Relaxed structures from a DFT study of one Cr atom on free-standing monolayer 1T-TiS2 with one S vacancy in the upper face

They can include metastable forms and reference structures, such as a clean host or a free molecule. Learned potentials proposed many of the starting structures, and made any amorphous part.

A slab (CrS31Ti16, net moment 1 μB), relaxed in r2SCAN+rVV10:
48
Lattice="13.645 0 0 -6.8225 11.8169 0 0 0 17" pbc="T T F"
S 0.301 2.159 6.663
S 9.855 2.058 6.91
S 3.625 2.113 7.004
S -1.732 4.856 7.138
S 1.813 5.023 7.132
S 6.788 7.743 7.145
S -3.429 7.809 7.137
S -5.171 10.83 7.098
S -1.678 10.83 7.135
S 6.774 2.001 7.25
S 8.448 4.913 7.195
S 0.001 7.863 7.18
S 5.165 5 7.277
S 3.415 7.949 7.341
S 1.724 10.826 7.277
Ti 11.953 1.548 7.541
S 5.15 11.065 7.52
Ti 1.998 1.158 8.146
Ti 0.149 4.034 8.414
Ti 6.929 9.581 8.394
Ti 10.099 3.954 8.539
Ti -1.737 6.831 8.541
Ti -3.424 9.825 8.476
Ti 5.189 0.979 8.621
Ti 8.568 6.803 8.647
Ti 1.699 6.936 8.639
Ti -0.122 9.784 8.58
Ti 8.445 0.939 8.697
Ti 6.781 3.947 8.735
Ti 3.484 4.066 8.653
Ti 5.093 6.899 8.753
Ti 3.196 9.85 8.825
S 12.078 2.427 9.63
S 3.268 0.051 9.811
S 1.673 2.824 9.792
S -5.117 8.916 9.945
Cr 5.241 11.724 9.857
S 8.574 2.953 10.049
S -3.364 5.848 10.013
S -0.037 5.787 9.95
S -1.787 8.833 9.965
S 5.083 2.949 10.07
S 3.361 5.934 10.118
S 6.843 5.93 10.117
S 1.553 8.803 10.124
S 5.242 9.142 10.081
S -0.14 11.768 10.055
S 2.986 11.712 10.337

A slab (CrS31Ti16), relaxed in r2SCAN+rVV10:
48
Lattice="13.645 0 0 -6.8225 11.8169 0 0 0 17" pbc="T T F"
S 3.538 2.078 6.673
S 10.06 2.069 6.673
S 6.791 7.715 6.674
S -0.026 1.948 6.809
S 6.801 2.016 6.783
S 5.102 4.933 6.79
S 8.477 4.919 6.783
S -1.75 4.969 6.805
S 1.682 4.955 6.804
S -3.436 7.899 6.832
S -0.035 7.898 6.823
S 3.372 7.884 6.803
S -1.736 10.843 6.832
S 1.644 10.848 6.804
S 5.123 10.866 6.809
S -5.202 10.882 6.922
Ti 1.936 1.196 7.946
Ti 11.63 1.163 7.946
Ti 6.753 9.544 7.946
Ti 5.182 1.04 8.224
Ti 8.396 1.002 8.237
Ti -0.033 3.942 8.18
Ti 3.429 4.044 8.228
Ti 10.152 4.045 8.236
Ti 5.036 6.826 8.229
Ti 8.513 6.807 8.223
Ti -1.718 6.887 8.235
Ti 1.657 6.923 8.2
Ti -3.379 9.826 8.203
Ti -0.005 9.863 8.235
Ti 3.388 9.873 8.179
Ti 6.798 3.952 8.267
S 10.277 0.063 9.543
S 11.907 2.885 9.544
S 3.367 0.126 9.625
S 1.659 2.907 9.562
S 5.088 2.99 9.647
S 8.493 2.974 9.645
S -0.027 5.903 9.625
S 6.777 5.915 9.647
S 8.397 8.838 9.624
S 1.698 8.89 9.625
S 5.135 8.928 9.562
S -3.417 5.929 9.668
S 3.354 5.942 9.663
S -1.761 8.895 9.654
S -0.02 11.811 9.668
Cr -5.43 11.013 10.327

A slab (CrS31Ti16), relaxed in r2SCAN+rVV10:
48
Lattice="13.645 0 0 -6.8225 11.8169 0 0 0 17" pbc="T T F"
Cr -5.07 8.844 6.544
S 6.747 7.693 7.39
S 10.093 2.046 7.468
S 3.545 2.055 7.455
S 8.511 4.898 7.546
S -3.298 7.811 7.532
S -0.011 1.913 7.645
S 6.822 1.988 7.565
S -1.692 4.927 7.607
S 1.704 4.939 7.6
S 5.117 4.895 7.556
S 0.011 7.873 7.614
S 3.386 7.885 7.589
S -1.687 10.825 7.576
S 1.687 10.827 7.6
S -5.199 10.903 7.584
S 5.147 10.872 7.647
Ti 1.991 1.188 8.771
Ti 11.64 1.159 8.789
Ti 6.773 9.52 8.782
Ti 5.21 0.985 9.007
Ti 8.423 0.985 9.021
Ti -0.012 3.898 8.996
Ti 6.813 3.933 9.034
Ti 3.463 4.047 9.003
Ti 10.179 4.026 9.012
Ti 5.06 6.84 8.994
Ti 8.566 6.796 8.986
Ti 1.706 6.898 8.993
Ti 0.022 9.83 9.019
Ti -3.38 9.873 8.974
Ti 3.412 9.871 9.01
Ti -1.642 6.856 9.065
S 3.342 0.031 10.328
S 8.467 8.89 10.294
S 10.277 0.046 10.366
S 1.731 2.892 10.352
S 11.924 2.892 10.367
S 5.122 2.958 10.412
S 8.515 2.963 10.418
S -3.4 5.935 10.439
S 0.015 5.881 10.432
S 3.393 5.921 10.448
S 6.826 5.915 10.385
S -1.736 8.881 10.404
S 1.716 8.871 10.424
S 5.156 8.869 10.361
S -0.011 11.791 10.456

A slab (CrS31Ti16), relaxed in r2SCAN+rVV10:
48
Lattice="13.645 0 0 -6.8225 11.8169 0 0 0 17" pbc="T T F"
S 3.519 2.037 6.98
S 10.031 2.082 6.992
S 6.813 7.655 6.99
S -0.031 1.95 7.109
S 6.79 1.984 7.106
S -1.728 4.947 7.089
S 5.095 4.903 7.124
S 8.475 4.901 7.075
S 1.715 4.952 7.097
S -3.395 7.849 7.094
S 0.003 7.883 7.113
S -5.12 10.819 7.07
S -1.67 10.83 7.09
S 3.416 7.899 7.169
S 1.714 10.832 7.161
S 5.258 10.903 7.628
Ti 1.952 1.119 8.244
Ti 11.67 1.351 8.315
Ti 7.066 9.464 8.276
Ti 5.209 0.969 8.55
Ti -0.016 3.967 8.471
Ti 10.149 4.057 8.528
Ti 8.591 6.762 8.536
Ti -1.718 6.893 8.495
Ti 1.638 6.855 8.514
Ti -3.357 9.835 8.488
Ti -0.058 9.833 8.54
Ti 8.448 1.02 8.559
Ti 6.805 3.921 8.574
Ti 3.445 4.016 8.561
Ti 5.115 6.833 8.571
Ti 3.21 9.75 8.58
S 3.313 0.033 9.838
S 1.685 2.856 9.826
S -1.712 2.987 9.915
S -0.009 5.89 9.932
S -5.103 8.86 9.913
S -1.731 8.856 9.942
S 10.189 0.146 9.995
S 5.092 2.943 9.951
S 8.494 2.991 9.966
S -3.378 5.931 9.99
S 3.37 5.879 9.97
S 6.838 5.876 9.959
S 5.201 8.739 9.994
S 1.664 8.837 10.02
Cr 5.413 10.988 9.955
S -0.048 11.794 9.983

A slab (CrS31Ti16), relaxed in r2SCAN+rVV10:
48
Lattice="13.645 0 0 -6.8225 11.8169 0 0 0 17" pbc="T T F"
S 4.946 10.883 6.43
S 1.28 11.008 6.407
S 10.086 2.114 6.589
S 0.189 1.864 6.825
S -1.716 4.932 6.796
S -0.031 7.804 6.777
S 6.678 2.093 6.894
S 1.809 4.884 6.859
S 3.617 7.749 6.875
S 3.401 1.987 7.028
S 5.214 5.077 7.11
S 8.48 5.106 7.086
S -1.978 10.79 7.053
S -3.492 7.964 7.269
Ti 2.959 9.939 7.445
Ti 11.767 1.104 7.728
S 6.918 8.465 7.826
Ti 8.378 1.055 8.055
Ti -0.069 9.842 8.133
Ti -0.002 3.954 8.198
Ti 10.245 3.968 8.236
Ti 1.734 6.92 8.159
Ti -1.567 6.763 8.298
Ti 5.077 0.967 8.423
Ti 3.514 4.039 8.381
Ti 1.74 1.261 8.516
Ti 6.87 3.97 8.489
Cr 5.295 10.121 8.586
Ti 5.158 6.933 8.69
Ti 8.745 6.791 8.789
Ti -3.056 9.649 8.854
S 3.518 11.59 9.185
S 1.838 8.99 9.342
S 11.946 2.737 9.471
S 6.987 11.498 9.534
S 0.107 11.812 9.604
S 8.61 2.812 9.655
S 0.125 5.868 9.659
S 3.383 0.015 9.822
S 5.119 2.96 9.829
S 1.685 3.068 9.821
S 3.333 5.958 9.823
S -3.157 5.68 9.873
S -1.307 8.73 9.893
S 6.871 5.82 10.018
Ti 7.216 9.261 10.001
S 5.059 8.703 10.497
S -4.414 8.478 10.593

A slab (CrS31Ti16, net moment 2 μB), relaxed in r2SCAN+rVV10:
48
Lattice="13.645 0 0 -6.8225 11.8169 0 0 0 17" pbc="T T F"
S 5.746 11.134 5.857
Cr 6.49 11.627 7.625
S 0.127 2.017 7.777
S 9.938 2.157 7.875
S 3.496 2.049 7.996
S 6.645 2.064 8.024
S -1.762 4.986 8.135
S 1.692 4.969 8.142
S 8.387 5.005 8.15
S 5.051 4.922 8.203
S 3.391 7.804 8.224
S 6.732 7.81 8.24
S -3.469 7.878 8.204
S -0.036 7.9 8.202
S -5.234 10.76 8.247
S -1.718 10.796 8.166
S 1.873 10.839 8.38
Ti 11.815 1.645 8.955
Ti 1.974 1.122 9.311
Ti 8.195 1.16 9.339
S 5.103 11.21 9.356
Ti -0.018 4.13 9.539
Ti 10.069 4.095 9.527
Ti 5.069 0.984 9.568
Ti 3.383 4.015 9.611
Ti 6.708 4.016 9.634
Ti 1.592 6.835 9.633
Ti -1.762 6.935 9.569
Ti -3.394 9.81 9.646
Ti -0.066 9.885 9.605
Ti 8.529 6.821 9.677
Ti 3.282 9.469 9.706
Ti 6.837 9.5 9.699
Ti 5.07 6.771 9.758
S 1.594 2.839 10.836
S 11.878 2.884 10.823
S 3.298 0.038 10.924
S 8.494 2.882 10.905
S 6.826 0.064 10.95
S 5.046 2.946 10.996
S -1.716 8.867 11.037
S 3.304 5.82 11.101
S 6.813 5.838 11.128
S -0.098 5.881 11.052
S 10.228 5.902 11.055
S 5.068 8.747 11.143
S 1.625 8.812 11.115
S 8.52 8.843 11.109

A slab (CrS31Ti16, net moment 6 μB), relaxed in r2SCAN+rVV10:
48
Lattice="13.645 0 0 -6.8225 11.8169 0 0 0 17" pbc="T T F"
Cr 6.82 11.815 6.533
S 3.574 2.066 7.436
S 10.067 2.066 7.434
S 6.82 7.685 7.437
S -5.057 10.8 7.543
S 5.054 10.801 7.545
S -0.002 2.034 7.554
S 6.82 1.997 7.576
S 5.134 4.912 7.579
S 8.505 4.911 7.577
S -1.708 4.953 7.603
S 1.706 4.952 7.605
S -3.389 7.862 7.603
S -0.001 7.88 7.611
S 3.386 7.862 7.603
S -1.681 10.822 7.599
S 1.677 10.821 7.598
Ti 2.013 1.16 8.709
Ti 11.627 1.162 8.708
Ti 6.823 9.493 8.711
Ti 5.219 0.982 9.021
Ti 8.42 0.982 9.019
Ti 3.463 4.029 9.027
Ti 10.177 4.032 9.024
Ti 5.07 6.809 9.024
Ti 8.573 6.807 9.023
Ti -1.713 6.895 8.993
Ti 1.708 6.896 8.989
Ti -0.003 9.854 8.991
Ti 6.822 3.938 9.057
Ti -0.004 4.013 9.055
Ti -3.355 9.817 9.053
Ti 3.351 9.818 9.05
S 3.328 0.048 10.318
S 10.311 0.048 10.317
S 1.705 2.859 10.315
S 11.936 2.859 10.315
S 5.196 8.912 10.317
S 8.445 8.912 10.319
S 5.117 2.954 10.429
S 8.524 2.953 10.428
S -0.002 5.903 10.437
S 6.82 5.908 10.431
S -1.714 8.868 10.436
S 1.711 8.868 10.435
S -3.387 5.926 10.464
S 3.384 5.926 10.463
S -0.001 11.786 10.467

A slab (CrS31Ti16), relaxed in r2SCAN+rVV10:
48
Lattice="13.645 0 0 -6.8225 11.8169 0 0 0 17" pbc="T T F"
S 0.304 2.152 6.662
S 9.857 2.053 6.91
S 3.626 2.104 7.005
S -1.73 4.847 7.137
S 1.816 5.015 7.129
S 6.789 7.735 7.141
S -3.427 7.802 7.134
S -5.168 10.823 7.095
S -1.676 10.824 7.133
S 8.449 4.906 7.195
S 0.003 7.855 7.176
S 6.776 1.996 7.252
S 5.167 4.993 7.275
S 3.417 7.943 7.338
S 1.726 10.821 7.275
Ti 11.955 1.543 7.54
S 5.152 11.059 7.516
Ti 1.999 1.149 8.149
Ti 0.154 4.027 8.412
Ti 6.93 9.574 8.388
Ti 10.1 3.947 8.541
Ti -1.734 6.821 8.537
Ti -3.421 9.817 8.472
Ti 5.191 0.972 8.621
Ti 8.571 6.797 8.643
Ti 1.703 6.929 8.636
Ti -0.12 9.776 8.577
Ti 8.447 0.935 8.698
Ti 6.781 3.944 8.738
Ti 3.485 4.057 8.652
Ti 5.094 6.89 8.752
Ti 3.196 9.845 8.821
S 12.078 2.421 9.63
S 3.271 0.042 9.811
S 1.674 2.818 9.793
S -0.035 5.781 9.947
S -5.116 8.91 9.94
Cr 5.242 11.718 9.855
S -3.362 5.843 10.011
S -1.785 8.826 9.962
S 5.084 2.942 10.071
S 8.575 2.947 10.051
S 3.363 5.928 10.116
S 6.844 5.927 10.117
S 1.555 8.796 10.12
S 5.245 9.139 10.076
S -0.139 11.76 10.053
S 2.987 11.703 10.338

A slab (CrS31Ti16, net moment 1 μB), relaxed in r2SCAN+rVV10:
48
Lattice="13.645 0 0 -6.8225 11.8169 0 0 0 17" pbc="T T F"
S 5.103 10.477 6.662
S 9.967 2.254 6.91
S 6.805 7.622 7.004
S 3.511 2.067 7.145
S 3.379 7.736 7.132
S -3.396 7.856 7.135
S -5.142 10.88 7.098
S -1.655 10.882 7.138
S 1.751 10.89 7.138
S 6.792 2.044 7.195
S 8.477 4.95 7.25
S 0.014 7.885 7.18
S 5.075 4.844 7.276
S -1.691 4.911 7.277
S 1.646 4.885 7.341
Ti 11.458 0.692 7.54
S -0.185 1.825 7.52
Ti 6.819 9.508 8.146
Ti 1.989 1.026 8.394
Ti 3.404 9.671 8.415
Ti 8.448 1.094 8.54
Ti -3.399 9.87 8.476
Ti 0.039 9.906 8.541
Ti 5.215 0.995 8.647
Ti 8.569 6.834 8.621
Ti 1.665 6.878 8.639
Ti -1.712 7.031 8.58
Ti 6.795 3.971 8.735
Ti 10.232 4.034 8.697
Ti 5.043 6.767 8.653
Ti 3.394 3.957 8.753
Ti -0.11 4.124 8.825
S 10.759 0.144 9.63
S 5.213 8.956 9.792
S 8.413 8.962 9.811
Cr -0.711 1.416 9.857
S -3.458 11.79 9.945
S 8.552 2.917 10.049
S -1.721 8.948 9.965
S 1.792 8.956 9.95
S 0.076 11.806 10.013
S 1.526 2.706 10.081
S 5.108 2.926 10.117
S 3.364 5.939 10.118
S 6.81 5.941 10.07
S -3.439 6.055 10.054
S -0.025 6.071 10.124
S -1.828 3.375 10.338

A slab (CrS31Ti16), relaxed in r2SCAN+rVV10:
48
Lattice="13.645 0 0 -6.8225 11.8169 0 0 0 17" pbc="T T F"
S 3.598 2.09 6.989
S 10.035 2.09 6.99
S 6.818 7.75 6.978
S 6.814 2.028 7.072
S 8.499 4.947 7.104
S 5.122 4.954 7.123
S -3.391 7.848 7.089
S -0.003 7.872 7.112
S 3.391 7.855 7.097
S -5.107 10.843 7.07
S -1.673 10.832 7.092
S 1.674 10.84 7.086
S 5.118 10.87 7.107
S -1.698 4.916 7.163
S 1.689 4.908 7.172
S 0.009 1.813 7.628
Ti 6.829 9.565 8.242
Ti 2.159 0.966 8.278
Ti 11.487 1.036 8.313
Ti 5.26 0.996 8.533
Ti 8.382 1.001 8.524
Ti 8.587 6.822 8.549
Ti -1.722 6.951 8.54
Ti 1.705 6.971 8.514
Ti -3.373 9.808 8.486
Ti 3.38 9.849 8.468
Ti -0.006 9.859 8.493
Ti 3.462 3.971 8.571
Ti 6.829 3.963 8.572
Ti 10.165 3.994 8.557
Ti -0.015 4.161 8.588
Ti 5.067 6.826 8.561
S 5.192 8.931 9.824
S 8.449 8.933 9.835
S 6.82 5.936 9.95
S -1.712 8.889 9.941
S 1.718 8.882 9.93
S -3.401 11.805 9.913
S 3.378 11.807 9.912
Cr 0.013 1.632 9.955
S 1.856 2.941 9.996
S 11.79 2.921 9.996
S 5.152 2.957 9.958
S 8.479 2.966 9.962
S -3.416 5.963 9.983
S 0.002 5.96 10.022
S 3.416 5.96 9.97
S -0.004 11.777 9.986

A slab (CrS31Ti16), relaxed in r2SCAN+rVV10:
48
Lattice="13.645 0 0 -6.8225 11.8169 0 0 0 17" pbc="T T F"
S -0.129 2.092 6.43
S -2.07 5.205 6.408
S 10.034 2.025 6.589
S 0.049 7.942 6.777
S 5.303 10.721 6.824
S 1.693 10.837 6.796
S 1.919 4.81 6.875
S 8.349 4.987 6.894
S 3.497 7.809 6.859
S 6.802 7.877 7.027
S 6.641 1.921 7.085
S 5.033 4.763 7.11
S -3.511 8.135 7.053
S -1.82 10.859 7.269
Ti -0.306 4.286 7.446
Ti 11.75 1.074 7.727
S 2.952 1.595 7.825
Ti 10.097 4.034 8.054
Ti -1.735 6.957 8.133
Ti 8.509 0.96 8.236
Ti 1.696 6.856 8.159
Ti 3.397 9.841 8.197
Ti 0.183 9.792 8.298
Ti 5.081 6.755 8.381
Ti 8.524 6.937 8.424
Ti 6.819 3.882 8.49
Ti 6.601 9.679 8.513
Cr 0.705 2.17 8.585
Ti 3.397 3.884 8.69
Ti 5.314 0.848 8.788
Ti -3.063 9.639 8.853
S -1.455 2.975 9.186
S -0.045 5.731 9.342
S 0.36 0.017 9.533
S 10.426 0.103 9.47
S -3.354 5.818 9.604
S 8.693 2.954 9.655
S 1.803 8.776 9.659
S 6.818 5.904 9.829
S 3.329 5.952 9.823
S 5.009 8.824 9.82
S 8.5 8.878 9.823
S -1.392 8.585 9.892
S 0.326 11.711 9.873
Ti 2.412 0.938 10
S 5.218 2.956 10.018
S 1.815 3.085 10.497
S -2.726 11.401 10.592

A slab (CrS31Ti16, net moment 2 μB), relaxed in r2SCAN+rVV10:
48
Lattice="13.645 0 0 -6.8225 11.8169 0 0 0 17" pbc="T T F"
S -0.09 1.06 5.759
Cr 0.008 0.321 7.597
S -5.11 10.68 7.862
S 3.717 2.137 7.992
S 6.848 7.757 8.122
S 5.286 5.044 8.152
S -3.368 7.869 8.245
S -1.618 10.856 8.237
S 6.954 2.048 8.271
S 10.198 2.088 8.335
S -1.784 4.997 8.314
S 8.55 4.975 8.306
S 0.031 7.901 8.296
S 3.381 7.93 8.302
S 1.744 10.882 8.323
S 5.137 10.968 8.37
S 1.638 4.807 8.461
Ti 2.313 0.766 9.043
S 0.308 1.854 9.225
Ti 6.848 9.551 9.423
Ti 3.731 4.144 9.454
Ti 5.316 1.062 9.65
Ti -3.259 9.774 9.637
Ti 1.714 6.898 9.695
Ti 5.145 6.943 9.706
Ti 8.612 6.875 9.729
Ti -1.697 7.028 9.736
Ti 0.014 9.889 9.68
Ti 8.463 1.012 9.789
Ti 11.647 1.193 9.765
Ti 6.955 4.004 9.766
Ti -0.28 4.232 9.77
Ti 3.297 9.812 9.772
Ti 10.152 4.064 9.858
S 3.344 0.103 10.92
S 5.064 3.027 11.03
S -5.152 9.02 10.968
S 5.211 8.974 11.01
S 3.449 5.874 11.053
S 6.85 5.982 11.127
S 6.807 0.01 11.165
S 10.261 0.033 11.183
S -1.743 3.044 11.241
S 8.483 2.996 11.235
S -3.414 6.047 11.211
S 0.005 5.993 11.208
S 1.72 8.866 11.162
S -1.692 8.968 11.155

A slab (CrS31Ti16), relaxed in r2SCAN+rVV10:
48
Lattice="13.645 0 0 -6.8225 11.8169 0 0 0 17" pbc="T T F"
S 3.564 2.057 6.682
S 10.076 2.058 6.68
S 6.821 7.712 6.677
S 6.821 1.988 6.785
S -1.702 4.925 6.835
S 1.699 4.923 6.836
S 5.144 4.918 6.787
S 8.497 4.919 6.785
S -3.395 7.85 6.814
S 3.392 7.85 6.812
S -0.001 7.871 6.833
S -1.692 10.824 6.809
S 1.688 10.824 6.808
S -5.148 10.853 6.817
S 5.145 10.853 6.815
S -0.002 1.894 6.941
Ti 2.009 1.109 7.962
Ti 11.632 1.11 7.959
Ti 6.822 9.525 7.953
Ti 5.219 0.982 8.23
Ti 8.419 0.981 8.227
Ti -0.002 4.019 8.194
Ti 3.495 4.005 8.223
Ti 10.147 4.006 8.223
Ti 5.066 6.808 8.244
Ti 8.575 6.805 8.246
Ti -1.719 6.925 8.242
Ti 1.713 6.928 8.239
Ti -0.004 9.835 8.214
Ti -3.426 9.855 8.192
Ti 3.422 9.858 8.188
Ti 6.822 3.941 8.265
S 5.191 8.903 9.549
S 3.347 0.015 9.577
S 10.293 0.014 9.574
S 1.793 2.892 9.63
S 5.133 2.948 9.648
S 8.508 2.947 9.647
S 11.848 2.89 9.63
S 6.82 5.901 9.649
S -1.727 8.873 9.636
S 1.724 8.873 9.634
S 8.448 8.903 9.551
S -3.399 5.927 9.672
S -0.002 5.877 9.656
S 3.397 5.926 9.671
S -0.001 11.779 9.672
Cr -0.001 1.643 10.323

A slab (CrS31Ti16, net moment 4 μB), relaxed in r2SCAN+rVV10:
48
Lattice="13.645 0 0 -6.8225 11.8169 0 0 0 17" pbc="T T F"
S 3.546 2.049 6.676
S 10.069 2.058 6.679
S 6.815 7.695 6.679
S -0.012 1.929 6.813
S 6.803 1.996 6.784
S -1.717 4.938 6.806
S 1.713 4.948 6.81
S 5.128 4.898 6.787
S 8.501 4.911 6.784
S -3.406 7.865 6.809
S -0.004 7.877 6.83
S 3.401 7.878 6.833
S -5.159 10.844 6.816
S -1.683 10.826 6.812
S 1.698 10.825 6.833
S 5.173 10.865 6.936
Ti 1.976 1.142 7.951
Ti 11.668 1.182 7.956
Ti 6.858 9.518 7.959
Ti 5.209 0.983 8.243
Ti 8.42 1.023 8.222
Ti -0.014 3.919 8.186
Ti 3.45 4.021 8.242
Ti 10.172 4.029 8.226
Ti 5.094 6.785 8.222
Ti 8.573 6.799 8.229
Ti -1.705 6.897 8.214
Ti 1.67 6.866 8.236
Ti -0.042 9.839 8.241
Ti 3.334 9.806 8.191
Ti -3.434 9.851 8.192
Ti 6.811 3.934 8.265
S 3.328 0.044 9.549
S 1.7 2.866 9.547
S 10.236 0.106 9.626
S 11.948 2.889 9.572
S 5.113 2.955 9.647
S 8.515 2.97 9.648
S -0.007 5.883 9.631
S 6.827 5.893 9.648
S 5.206 8.814 9.627
S -1.734 8.871 9.634
S 8.473 8.905 9.575
S -3.387 5.924 9.67
S 3.38 5.908 9.667
S 1.725 8.875 9.653
S -0.018 11.792 9.67
Cr 5.39 10.992 10.324

A slab (CrS31Ti16, net moment 2 μB), relaxed in r2SCAN+rVV10:
48
Lattice="13.645 0 0 -6.8225 11.8169 0 0 0 17" pbc="T T F"
S 6.802 1.944 6.94
S -1.688 4.906 6.947
S 5.159 4.901 6.945
S 1.714 10.842 6.945
S 3.342 1.917 7.044
S 10.247 1.982 6.963
S 1.737 4.899 6.957
S 8.546 4.915 6.96
S 0.03 7.829 6.965
S 3.462 7.853 7.003
S -1.755 10.755 7.029
S 0.087 1.901 7.119
S -3.371 7.93 7.084
S 6.887 7.867 7.064
S 5.238 10.788 7.628
Ti 1.724 6.811 8.348
Ti 3.155 9.706 8.349
Ti 5.129 0.94 8.375
Ti 8.466 1.011 8.358
Ti 11.872 1.301 8.411
Ti 6.861 3.908 8.38
Ti -0.001 4.006 8.39
Ti 3.519 3.993 8.368
Ti 10.196 4.017 8.393
Ti -1.605 6.791 8.378
Ti 5.197 6.79 8.43
Ti 0.052 9.812 8.376
Ti 8.65 6.811 8.453
Ti 1.781 1.28 8.685
Ti -3.059 9.654 8.678
Ti 6.899 9.404 8.778
S 5.147 2.933 9.779
S 8.525 2.969 9.791
S 3.422 5.848 9.811
S 6.865 5.819 9.834
S 0.067 5.916 9.828
S -3.377 11.763 9.787
S -0.001 11.811 9.787
S 10.058 0.13 9.909
S -1.685 3.037 9.889
S -3.324 5.859 9.866
S 1.699 8.789 9.861
Cr 5.107 10.847 9.945
S -6.524 11.717 9.93
S 1.754 3.098 9.952
S -1.5 8.74 9.965
S -4.906 8.753 9.982
S 5.091 8.614 10.06

A slab (CrS31Ti16), relaxed in r2SCAN+rVV10:
48
Lattice="13.645 0 0 -6.8225 11.8169 0 0 0 17" pbc="T T F"
S -0.012 2.182 6.948
S 9.984 2.038 7.012
S 6.578 2.061 7.024
S 3.311 7.698 7.045
S 3.374 2.02 7.125
S 8.398 4.931 7.114
S 6.748 7.744 7.09
S -4.988 10.667 7.068
S 4.783 10.89 7.055
Cr 6.793 11.769 7.061
S 5.022 4.885 7.167
S -1.787 4.973 7.159
S 1.65 4.958 7.187
S -3.451 7.824 7.187
S -0.077 7.862 7.211
S -1.751 10.804 7.189
S 1.62 10.85 7.189
Ti 11.823 1.376 8.219
Ti 8.134 1.128 8.301
Ti 3.276 9.529 8.298
Ti 10.071 3.985 8.53
Ti 5.018 0.984 8.604
Ti 1.909 1.11 8.629
Ti -0.119 4.007 8.574
Ti 3.351 4.004 8.642
Ti 6.682 4.003 8.622
Ti 1.551 6.812 8.639
Ti 5.065 6.812 8.603
Ti 8.523 6.787 8.572
Ti -1.793 6.894 8.604
Ti 6.83 9.494 8.556
Ti -3.421 9.796 8.62
Ti -0.085 9.854 8.611
S 13.485 0.005 9.371
S 8.44 2.861 9.898
S 11.825 2.928 9.924
S 1.723 8.89 9.943
S 4.968 8.912 9.86
S 6.825 0.042 9.953
S 1.611 2.956 9.992
S 5.047 2.966 10.022
S 3.328 5.906 10.046
S 6.754 5.892 10.03
S 10.16 5.882 10.018
S 8.46 8.811 10.012
S -1.738 8.854 10.042
S -3.47 11.775 10.031
S -0.095 5.899 10.052

A slab (CrS31Ti16), relaxed in r2SCAN+rVV10:
48
Lattice="13.645 0 0 -6.8225 11.8169 0 0 0 17" pbc="T T F"
S 5.473 10.86 5.757
Cr 6.411 11.583 7.413
S 0.08 2.062 7.944
S 3.48 2.062 8.108
S 6.653 2.074 8.136
S 9.996 2.134 8.051
S 1.718 4.986 8.232
S 5.07 4.931 8.317
S -1.761 4.993 8.255
S 8.408 5.001 8.269
S 3.4 7.81 8.316
S -3.459 7.896 8.329
S -0.029 7.896 8.3
S -1.736 10.813 8.259
S 6.76 7.815 8.358
S -5.276 10.787 8.396
S 1.855 10.86 8.449
Ti 11.838 1.639 9.185
Ti 1.936 1.138 9.409
S 5.155 11.183 9.393
Ti 8.184 1.155 9.454
Ti 0.02 4.069 9.621
Ti 5.059 0.991 9.672
Ti 3.404 4.016 9.728
Ti 10.082 4.102 9.659
Ti 1.586 6.808 9.733
Ti -1.74 6.923 9.672
Ti -0.058 9.886 9.699
Ti 6.722 4.027 9.753
Ti 8.559 6.826 9.788
Ti 3.272 9.503 9.755
Ti 6.877 9.475 9.846
Ti -3.346 9.841 9.753
Ti 5.072 6.79 9.862
S 3.294 0.064 11.032
S 1.613 2.853 10.977
S 8.495 2.883 11.023
S 11.889 2.932 10.993
S 6.822 0.064 11.054
S 5.051 2.955 11.111
S -0.074 5.891 11.143
S -1.716 8.876 11.146
S 3.308 5.839 11.204
S 6.812 5.846 11.235
S -3.398 5.91 11.179
S -5.1 8.838 11.243
S 1.645 8.823 11.187
S 5.054 8.789 11.228

A slab (CrS31Ti16), relaxed in r2SCAN+rVV10:
48
Lattice="13.645 0 0 -6.8225 11.8169 0 0 0 17" pbc="T T F"
S 3.552 2.075 6.673
S 10.077 2.083 6.676
S 6.822 7.722 6.678
S -0.005 1.956 6.812
S 6.81 2.021 6.781
S 5.134 4.926 6.784
S 8.509 4.937 6.782
S -1.709 4.964 6.806
S 1.719 4.975 6.809
S -3.399 7.891 6.808
S 0.003 7.903 6.829
S 3.408 7.905 6.832
S 1.704 10.85 6.832
S -5.152 10.87 6.814
S -1.676 10.852 6.811
S 5.179 10.891 6.935
Ti 1.983 1.168 7.949
Ti 11.676 1.208 7.955
Ti 6.865 9.544 7.958
Ti 5.216 1.009 8.24
Ti 8.425 1.048 8.22
Ti -0.006 3.945 8.186
Ti 3.457 4.047 8.24
Ti 10.18 4.054 8.225
Ti 5.101 6.811 8.221
Ti 8.581 6.826 8.227
Ti -1.697 6.923 8.212
Ti 1.678 6.893 8.236
Ti 3.34 9.833 8.19
Ti -3.428 9.878 8.191
Ti -0.037 9.864 8.239
Ti 6.818 3.961 8.262
S 3.335 0.071 9.548
S 1.707 2.891 9.545
S 10.242 0.132 9.625
S 11.956 2.914 9.57
S 5.12 2.981 9.644
S 8.522 2.996 9.645
S 0 5.909 9.631
S 6.834 5.919 9.646
S 5.214 8.841 9.627
S -1.727 8.897 9.634
S 8.48 8.931 9.573
S 6.811 0.002 9.668
S -3.381 5.949 9.67
S 3.388 5.934 9.667
S 1.732 8.901 9.652
Cr 5.393 11.017 10.327
